Relaxed structures from a DFT study of these cases:
- Ga in place of one Co atom 0.2 Å below the Al/Co-terminated CoAl(110) surface
- Ga in place of one Co atom 2.1 Å below the Al/Co-terminated CoAl(110) surface
- Ga in place of one Co atom 4.1 Å below the Al/Co-terminated CoAl(110) surface

They can include metastable forms, forms that only their symmetry keeps from distorting, and reference structures, such as a clean host or a free molecule. Many lattices were held, and may come from another functional. Learned potentials proposed many of the starting structures, and made any amorphous part.

A slab (36 Al, 35 Co and 1 Ga atoms), relaxed in rev-vdW-DF2 with the first 24 atoms held:
72
Lattice="8.509 0 0 -2.8363 8.0223 0 0 0 23.5" pbc="T T F"
Al 0 0 5.5
Co 6.145 0.669 5.5
Al 3.782 1.337 5.5
Co 1.418 2.006 5.5
Al -0.945 2.674 5.5
Co 5.2 3.343 5.5
Al 2.836 4.011 5.5
Co 0.473 4.68 5.5
Al -1.891 5.348 5.5
Co 4.255 6.017 5.5
Al 1.891 6.685 5.5
Co -0.473 7.354 5.5
Co 4.255 0 7.506
Al 1.891 0.669 7.506
Co -0.473 1.337 7.506
Al 5.673 2.006 7.506
Co 3.309 2.674 7.506
Al 0.945 3.343 7.506
Co -1.418 4.011 7.506
Al 4.727 4.68 7.506
Co 2.364 5.348 7.506
Al 0 6.017 7.506
Co -2.364 6.685 7.506
Al 3.782 7.354 7.506
Al 0 0 9.506
Co 6.146 0.667 9.513
Al 3.781 1.337 9.501
Co 1.416 2.004 9.512
Al -0.945 2.672 9.509
Co 5.201 3.343 9.515
Al 2.836 4.011 9.501
Co 0.471 4.679 9.515
Al -1.891 5.35 9.509
Co 4.256 6.019 9.512
Al 1.892 6.685 9.501
Co -0.473 7.355 9.513
Co 4.254 0 11.503
Al 1.883 0.666 11.528
Co -0.47 1.33 11.518
Al 5.674 2.007 11.518
Co 3.303 2.673 11.503
Al 0.943 3.342 11.519
Co -1.418 4.011 11.519
Al 4.729 4.68 11.519
Co 2.369 5.35 11.503
Al -0.001 6.016 11.518
Co -2.367 6.692 11.518
Al 3.79 7.356 11.528
Co 6.157 0.689 13.512
Al 3.768 1.323 13.504
Co 1.402 2.013 13.517
Al -0.946 2.685 13.517
Co 5.206 3.341 13.516
Al 2.836 4.011 13.516
Co 0.467 4.681 13.516
Al 6.619 5.337 13.517
Co 4.27 6.01 13.517
Al 1.905 6.7 13.504
Co -0.485 7.333 13.512
Al 0 0 13.6
Co 4.254 0 15.427
Co 3.336 2.631 15.42
Co 2.337 5.392 15.42
Co -0.515 1.493 15.493
Co 6.188 6.528 15.494
Al 1.862 0.65 15.644
Al 5.596 1.919 15.632
Al 1.094 3.348 15.63
Al 4.579 4.675 15.63
Al 0.078 6.104 15.632
Al 3.81 7.372 15.644
Ga -1.418 4.012 16.132

A slab (36 Al, 35 Co and 1 Ga atoms), relaxed in rev-vdW-DF2 with the first 24 atoms held:
72
Lattice="8.509 0 0 -2.8363 8.0223 0 0 0 23.5" pbc="T T F"
Al 0 0 5.5
Co 6.145 0.669 5.5
Al 3.782 1.337 5.5
Co 1.418 2.006 5.5
Al -0.945 2.674 5.5
Co 5.2 3.343 5.5
Al 2.836 4.011 5.5
Co 0.473 4.68 5.5
Al -1.891 5.348 5.5
Co 4.255 6.017 5.5
Al 1.891 6.685 5.5
Co -0.473 7.354 5.5
Co 4.255 0 7.506
Al 1.891 0.669 7.506
Co -0.473 1.337 7.506
Al 5.673 2.006 7.506
Co 3.309 2.674 7.506
Al 0.945 3.343 7.506
Co -1.418 4.011 7.506
Al 4.727 4.68 7.506
Co 2.364 5.348 7.506
Al 0 6.017 7.506
Co -2.364 6.685 7.506
Al 3.782 7.354 7.506
Al 0.003 0 9.505
Co 6.143 0.676 9.511
Al 3.784 1.338 9.508
Co 1.418 2.006 9.515
Al 7.561 2.673 9.508
Co 5.202 3.335 9.511
Al 2.833 4.011 9.505
Co 0.463 4.676 9.507
Al -1.89 5.35 9.504
Co 4.254 6.017 9.527
Al 1.89 6.684 9.505
Co -0.463 7.358 9.507
Co 4.261 0 11.521
Al 1.899 0.674 11.517
Co 8.03 1.331 11.52
Co 3.316 2.681 11.52
Al 0.937 3.337 11.517
Co 7.084 4.011 11.521
Al 4.734 4.666 11.499
Co 2.363 5.346 11.519
Al 0 6.017 11.512
Co -2.364 6.688 11.519
Al 3.775 7.368 11.499
Al 5.672 2.006 11.557
Al 0.052 0.073 13.539
Co 6.162 0.615 13.533
Co 1.418 2.006 13.511
Co 5.183 3.397 13.533
Al 2.784 3.938 13.539
Co 0.496 4.666 13.506
Al -1.791 5.331 13.536
Al 1.791 6.703 13.537
Co -0.496 7.367 13.506
Al 3.796 1.343 13.551
Al 7.549 2.668 13.551
Ga 4.254 6.016 13.828
Co 8.027 1.327 15.474
Co 3.317 2.684 15.475
Co 7.085 4.018 15.468
Co 2.432 5.374 15.452
Co 6.076 6.66 15.452
Co 1.423 8.016 15.468
Al -0.001 6.017 15.65
Al 1.892 0.664 15.659
Al 5.672 2.006 15.681
Al 0.943 3.347 15.659
Al 4.759 4.59 16.027
Al 3.749 7.444 16.026

A slab (36 Al, 35 Co and 1 Ga atoms), relaxed in rev-vdW-DF2 with the first 24 atoms held:
72
Lattice="8.509 0 0 -2.8363 8.0223 0 0 0 23.5" pbc="T T F"
Al 0 0 5.5
Co 6.145 0.669 5.5
Al 3.782 1.337 5.5
Co 1.418 2.006 5.5
Al -0.945 2.674 5.5
Co 5.2 3.343 5.5
Al 2.836 4.011 5.5
Co 0.473 4.68 5.5
Al -1.891 5.348 5.5
Co 4.255 6.017 5.5
Al 1.891 6.685 5.5
Co -0.473 7.354 5.5
Co 4.255 0 7.506
Al 1.891 0.669 7.506
Co -0.473 1.337 7.506
Al 5.673 2.006 7.506
Co 3.309 2.674 7.506
Al 0.945 3.343 7.506
Co -1.418 4.011 7.506
Al 4.727 4.68 7.506
Co 2.364 5.348 7.506
Al 0 6.017 7.506
Co -2.364 6.685 7.506
Al 3.782 7.354 7.506
Al 0.003 0.002 9.501
Co 6.148 0.663 9.518
Al 3.787 1.34 9.514
Co 1.419 2.006 9.515
Al 7.557 2.672 9.511
Co 5.197 3.348 9.519
Al 2.835 4.009 9.503
Co 0.46 4.673 9.498
Al -1.89 5.348 9.499
Co 4.255 6.017 9.525
Al 1.89 6.686 9.501
Co -0.459 7.361 9.501
Al 1.904 0.674 11.521
Co 8.032 1.32 11.517
Al 5.671 2.003 11.521
Co 3.315 2.694 11.528
Al 0.936 3.344 11.518
Co 7.07 4.019 11.518
Co 2.342 5.34 11.481
Al 0.003 6.013 11.513
Co -2.335 6.695 11.479
Co 1.434 8.012 11.526
Al 4.712 4.719 11.563
Al 3.792 7.317 11.56
Co 6.127 0.678 13.507
Al 3.777 1.333 13.538
Co 1.431 2.018 13.498
Al -0.93 2.682 13.515
Co 5.192 3.327 13.507
Al 2.856 4.074 13.533
Co 0.479 4.69 13.503
Al 6.568 5.373 13.518
Al 1.949 6.652 13.531
Co -0.457 7.345 13.504
Al 5.646 7.962 13.503
Co 8.024 1.279 15.397
Co -1.427 4.048 15.415
Al 1.845 0.665 15.521
Co 3.314 2.71 15.489
Co 2.331 5.336 15.505
Co -2.355 6.698 15.468
Co 1.445 8.005 15.498
Al 5.744 2.043 15.564
Al 0.906 3.314 15.63
Al 4.729 4.706 15.628
Al -0.014 6.021 15.626
Ga 3.795 7.311 15.709
Al 3.772 1.354 17.31

A slab (36 Al, 35 Co and 1 Ga atoms), relaxed in rev-vdW-DF2 with the first 24 atoms held:
72
Lattice="8.509 0 0 -2.8363 8.0223 0 0 0 23.5" pbc="T T F"
Al 0 0 5.5
Co 6.145 0.669 5.5
Al 3.782 1.337 5.5
Co 1.418 2.006 5.5
Al -0.945 2.674 5.5
Co 5.2 3.343 5.5
Al 2.836 4.011 5.5
Co 0.473 4.68 5.5
Al -1.891 5.348 5.5
Co 4.255 6.017 5.5
Al 1.891 6.685 5.5
Co -0.473 7.354 5.5
Co 4.255 0 7.506
Al 1.891 0.669 7.506
Co -0.473 1.337 7.506
Al 5.673 2.006 7.506
Co 3.309 2.674 7.506
Al 0.945 3.343 7.506
Co -1.418 4.011 7.506
Al 4.727 4.68 7.506
Co 2.364 5.348 7.506
Al 0 6.017 7.506
Co -2.364 6.685 7.506
Al 3.782 7.354 7.506
Al 0 0 9.506
Co 6.133 0.665 9.539
Al 3.766 1.377 9.45
Co 1.417 2.007 9.528
Al -0.945 2.674 9.508
Co 5.197 3.343 9.526
Al 2.837 4.011 9.531
Co 0.476 4.679 9.526
Al -1.891 5.348 9.508
Co 4.256 6.015 9.528
Al 1.907 6.645 9.45
Co -0.46 7.357 9.539
Al 1.794 0.695 11.546
Co 8.009 1.347 11.531
Al 5.716 2.082 11.547
Co 3.32 2.635 11.542
Al 0.955 3.346 11.549
Co -1.418 4.011 11.531
Al 4.719 4.676 11.549
Co 2.354 5.388 11.542
Al -0.043 5.94 11.546
Co -2.335 6.675 11.531
Al 3.881 7.327 11.547
Ga 4.255 0 11.591
Co 6.121 0.658 13.513
Co 1.415 2.008 13.54
Co 5.199 3.348 13.541
Co 0.475 4.674 13.54
Co 4.26 6.013 13.54
Co -0.447 7.364 13.512
Al 0.001 -0.001 13.573
Al 7.562 2.668 13.571
Al 2.837 4.011 13.576
Al -1.887 5.353 13.571
Al 3.759 1.403 13.684
Al 1.915 6.619 13.685
Co 4.255 0 15.513
Co -0.469 1.331 15.488
Co 3.293 2.716 15.548
Co -1.417 4.011 15.477
Co 2.382 5.306 15.548
Co -2.365 6.69 15.488
Al 1.892 0.671 15.703
Al 5.676 2.009 15.704
Al 0.926 3.336 15.707
Al 4.748 4.685 15.708
Al -0.001 6.013 15.704
Al 3.783 7.351 15.703
